Relaxed structures: P2/c YTaO4(001) on I41/amd LuPO4(110)

2 cells of YTaO4(001) on 2 of LuPO4(110), with [010] along [1-1-1]; the film is strained by +4.6% and −3.4% in the plane and +0.0% along its normal. The learned potential PET-MAD placed the film on the substrate, for up to three pairs of terminations. DFT then relaxed up to 6 Å on each side of the interface, with the rest of the substrate held and the rest of the film rigid, and the same atoms of each slab alone.

The interface (16 Lu, 120 O, 16 P, 14 Ta and 14 Y atoms), relaxed in r2SCAN+rVV10:
180
Lattice="5.5891 0 0 0.666 10.0357 0 0 0 51.2" pbc="T T F"
O 4.391 1.197 6.88
O 4.334 3.81 6.871
O 1.929 6.215 6.88
O 1.872 8.828 6.871
P 4.358 2.506 7.668
P 1.897 7.524 7.668
Lu 5.919 5.015 7.886
Lu 3.457 10.033 7.886
O 3.084 2.234 8.566
O 5.626 2.784 8.574
O 0.623 7.252 8.566
O 3.164 7.802 8.574
O 1.239 0.346 9.376
O 1.882 4.672 9.383
O 4.366 5.364 9.376
O 5.009 9.69 9.383
P 5.588 0 10.215
Lu 1.564 2.51 10.174
P 3.126 5.018 10.215
Lu 4.691 7.528 10.174
O 5.386 1.262 11.06
O 3.334 3.755 11.057
O 2.924 6.279 11.06
O 0.872 8.772 11.057
O 2.582 1.259 11.761
O 0.546 3.757 11.763
O 5.71 6.277 11.761
O 3.673 8.775 11.763
P 2.795 0 12.612
Lu 4.358 2.509 12.612
P 0.333 5.018 12.612
Lu 1.897 7.527 12.612
O 4.021 0.37 13.457
O 4.695 4.648 13.457
O 1.56 5.387 13.457
O 2.234 9.666 13.457
O 0.337 2.139 14.138
O 2.79 2.879 14.138
O 3.465 7.157 14.138
O 5.918 7.896 14.138
Lu 0 0 14.984
P 1.564 2.509 14.984
Lu 3.128 5.018 14.984
P 4.691 7.527 14.984
O 1.772 1.245 15.829
O 1.355 3.773 15.829
O 4.9 6.263 15.829
O 4.483 8.791 15.829
O 4.567 1.245 16.51
O 4.15 3.773 16.51
O 2.105 6.263 16.51
O 1.688 8.791 16.51
Lu 2.795 0 17.355
P 4.358 2.509 17.355
Lu 0.333 5.018 17.355
P 1.897 7.527 17.355
O 3.132 2.139 18.201
O 5.585 2.879 18.201
O 0.67 7.157 18.201
O 3.123 7.896 18.201
O 1.227 0.37 18.881
O 1.901 4.648 18.881
O 4.354 5.387 18.881
O 5.028 9.666 18.881
P 0 0 19.727
Lu 1.564 2.509 19.727
P 3.128 5.018 19.727
Lu 4.691 7.527 19.727
O 5.393 1.256 20.595
O 3.338 3.756 20.589
O 2.914 6.295 20.559
O 0.869 8.759 20.557
O 5.686 6.24 21.212
O 3.679 8.799 21.243
O 2.616 1.299 21.302
O 0.541 3.7 21.309
P 2.806 0.007 22.127
P 5.908 5.005 22.096
Lu 1.871 7.539 22.055
Lu 4.381 2.481 22.186
O 1.548 5.422 22.91
O 2.228 9.662 22.942
O 4.025 0.364 23.005
O 4.694 4.633 22.967
O 3.381 7.251 23.576
O 5.873 7.817 23.576
O 2.808 2.973 23.708
O 0.46 1.97 23.922
Lu 3.07 5.051 24.404
P 4.629 7.531 24.437
Lu 0.733 9.882 24.551
P 1.66 2.571 24.7
O 1.193 3.916 25.316
O 4.618 6.257 25.294
O 4.637 8.68 25.444
O 2.272 1.646 25.742
O 2.069 8.939 26.005
O 5.326 0.799 26.471
O 3.363 4.323 26.467
O 0.983 6.178 26.773
Y 3.99 2.278 27.375
Ta 1.698 4.657 27.407
Y 4.544 7.099 27.451
Ta 1.615 9.805 27.523
O 0.365 3.424 28.017
O 6.075 8.506 28.296
O 2.192 0.99 28.498
O 2.623 5.933 28.699
O 3.238 8.612 28.71
O 2.923 3.528 28.918
O 4.894 0.97 29.113
O 5.225 5.963 29.231
Ta 4.209 9.893 29.886
Y 1.144 2.416 30.001
Ta 3.866 4.897 30.015
Y 1.481 7.407 30.031
O 5.034 3.664 30.804
O 5.308 8.724 30.82
O 2.916 1.137 31.208
O 3.251 6.162 31.337
O 2.681 8.869 31.336
O 2.389 3.842 31.389
O 0.26 1.296 31.81
O 0.593 6.314 31.81
Y 4.136 2.611 32.608
Y 4.469 7.629 32.608
Ta 1.397 0.106 32.667
Ta 1.73 5.124 32.667
O 0.441 3.999 33.427
O 0.774 9.016 33.427
O 2.194 1.456 33.919
O 2.527 6.474 33.919
O 3.119 4.118 33.974
O 3.452 9.136 33.974
O 4.868 1.577 34.469
O 5.201 6.594 34.469
Ta 3.582 0.448 35.227
Ta 3.915 5.465 35.227
Y 1.17 2.959 35.288
Y 1.503 7.977 35.288
O 5.049 4.275 36.086
O 5.382 9.293 36.086
O 2.959 1.718 36.573
O 2.387 4.444 36.58
O 3.292 6.736 36.573
O 2.72 9.462 36.58
O 0.299 1.887 37.07
O 0.632 6.905 37.07
Ta 1.436 0.697 37.927
Y 4.175 3.202 37.868
Ta 1.769 5.715 37.927
Y 4.508 8.22 37.868
O 0.48 4.589 38.687
O 0.813 9.607 38.687
O 2.288 2.051 39.105
O 2.621 7.069 39.105
O 3.131 4.691 39.289
O 3.464 9.709 39.289
O 4.998 2.111 39.69
O 5.331 7.129 39.69
Ta 3.683 1.041 40.449
Ta 4.016 6.059 40.449
Y 1.213 3.484 40.571
Y 1.546 8.502 40.571
O 5.063 4.81 41.385
O 5.396 9.828 41.385
O 2.954 2.3 41.626
O 3.287 7.317 41.626
O 2.397 4.834 42.089
O 2.73 9.852 42.089
O 0.205 2.449 42.406
O 0.538 7.466 42.406
Y 4.125 3.667 43.11
Y 4.458 8.684 43.11
Ta 1.159 1.055 43.254
Ta 1.492 6.073 43.254
O 5.455 0.024 44.086
O 5.788 5.042 44.086
O 2.468 1.828 44.262
O 2.801 6.845 44.262

The strained slab of P2/c YTaO4(001) alone (56 O, 14 Ta and 14 Y atoms), relaxed in r2SCAN+rVV10:
84
Lattice="5.5891 0 0 0.666 10.0357 0 0 0 32" pbc="T T F"
O 2.727 3.709 7.033
O 3.059 8.726 7.033
O 0.093 0.721 7.222
O 0.426 5.74 7.222
Y 4.132 2.165 8.12
Ta 1.566 4.609 8.123
Y 4.465 7.183 8.12
Ta 1.899 9.626 8.123
O 0.307 3.341 8.814
O 0.64 8.359 8.814
O 2.276 0.922 9.171
O 2.609 5.94 9.171
O 2.963 3.502 9.636
O 3.296 8.52 9.636
O 4.884 0.941 9.898
O 5.217 5.958 9.898
Y 1.161 2.358 10.722
Ta 3.893 4.857 10.683
Y 1.494 7.376 10.722
Ta 4.227 9.875 10.683
O 5.053 3.683 11.533
O 5.386 8.701 11.533
O 2.889 1.129 11.965
O 3.222 6.147 11.966
O 2.386 3.817 12.109
O 2.719 8.835 12.109
O 0.252 1.274 12.528
O 0.585 6.292 12.528
Y 4.128 2.588 13.327
Y 4.461 7.606 13.327
Ta 1.389 0.084 13.386
Ta 1.722 5.102 13.386
O 0.434 3.976 14.146
O 0.767 8.994 14.146
O 2.186 1.433 14.637
O 2.519 6.451 14.637
O 3.111 4.095 14.693
O 3.445 9.113 14.693
O 4.861 1.554 15.187
O 5.194 6.571 15.187
Ta 3.574 0.425 15.945
Ta 3.907 5.443 15.945
Y 1.162 2.937 16.006
Y 1.495 7.954 16.006
O 5.042 4.252 16.804
O 5.375 9.27 16.804
O 2.952 1.695 17.292
O 2.38 4.421 17.299
O 3.285 6.713 17.292
O 2.713 9.439 17.299
O 0.291 1.864 17.788
O 0.624 6.882 17.788
Ta 1.429 0.675 18.645
Y 4.168 3.179 18.587
Ta 1.762 5.692 18.645
Y 4.501 8.197 18.587
O 0.473 4.567 19.406
O 0.806 9.584 19.406
O 2.28 2.029 19.823
O 2.614 7.046 19.823
O 3.124 4.668 20.008
O 3.457 9.686 20.008
O 4.99 2.089 20.408
O 5.323 7.106 20.408
Ta 3.675 1.018 21.168
Ta 4.008 6.036 21.168
Y 1.205 3.462 21.289
Y 1.538 8.479 21.289
O 5.055 4.787 22.104
O 5.388 9.805 22.104
O 2.946 2.277 22.345
O 3.279 7.295 22.345
O 2.389 4.812 22.808
O 2.723 9.829 22.808
O 0.197 2.426 23.125
O 0.53 7.444 23.125
Y 4.117 3.644 23.828
Y 4.45 8.662 23.828
Ta 1.151 1.032 23.973
Ta 1.484 6.05 23.973
O 5.447 0.001 24.804
O 5.78 5.019 24.804
O 2.46 1.805 24.98
O 2.793 6.823 24.98
